Relaxed surfaces of NiPt3Zn4 (I4/mmm)

Miller indices refer to the conventional cell with roughly a = 5.6 Å, c = 6.8 Å. A slab's termination, or an adsorbate's site, needn't be the most stable one. Unless it was free, the lattice is the bulk crystal's, which may come from another functional.

A (101) slab with H added as an adsorbate (HNi2Pt6Zn8), relaxed in RPBE with the first 8 atoms held:
17
Lattice="5.3704 0 0 2.3231 4.842 0 0 0 20.8889" pbc="T T F"
Zn 6.484 2.406 5.781
Zn 4.974 4.805 5.781
Pt 3.834 2.413 5.925
Pt 7.631 4.802 5.953
Pt 2.248 1.415 8.083
Zn 4.933 1.415 8.083
Zn 3.409 3.836 8.083
Ni 6.095 3.836 8.083
Pt 0.702 0.442 10.309
Zn 3.394 0.42 10.257
Zn 1.847 2.878 10.257
Pt 4.553 2.865 10.294
Ni 3.002 1.889 12.319
Pt 6.839 4.304 12.535
Zn 5.686 1.881 12.596
Zn 4.155 4.313 12.596
H 6.41 4.034 14.049

A (101) slab with H added as an adsorbate (HNi2Pt6Zn8), relaxed in RPBE with the first 8 atoms held:
17
Lattice="5.3704 0 0 2.3231 4.842 0 0 0 20.8889" pbc="T T F"
Zn 6.484 2.406 5.781
Zn 4.974 4.805 5.781
Pt 3.834 2.413 5.925
Pt 7.631 4.802 5.953
Pt 2.248 1.415 8.083
Zn 4.933 1.415 8.083
Zn 3.409 3.836 8.083
Ni 6.095 3.836 8.083
Zn 1.862 2.893 10.242
Zn 3.407 0.422 10.254
Pt 0.734 0.469 10.324
Pt 4.557 2.873 10.278
Ni 2.883 1.802 12.344
Pt 6.734 4.216 12.492
Zn 5.474 1.797 12.611
Zn 4.078 4.263 12.614
H 1.832 2.735 13.322

A (101) slab with H added as an adsorbate (HNi2Pt6Zn8), relaxed in RPBE with the first 8 atoms held:
17
Lattice="5.3704 0 0 2.3231 4.842 0 0 0 20.8889" pbc="T T F"
Zn 5.686 1.887 5.756
Zn 4.161 4.311 5.756
Pt 6.823 4.294 5.915
Ni 2.995 1.885 6.018
Pt 0.724 0.456 8.083
Zn 3.409 0.456 8.083
Zn 1.886 2.877 8.083
Pt 4.571 2.877 8.083
Pt 2.257 1.42 10.306
Zn 4.942 1.438 10.279
Zn 3.434 3.833 10.279
Ni 6.097 3.837 10.284
Pt 7.598 4.782 12.405
Pt 3.797 2.39 12.533
Zn 6.467 2.389 12.575
Zn 4.952 4.797 12.575
H 4.26 2.681 14.037
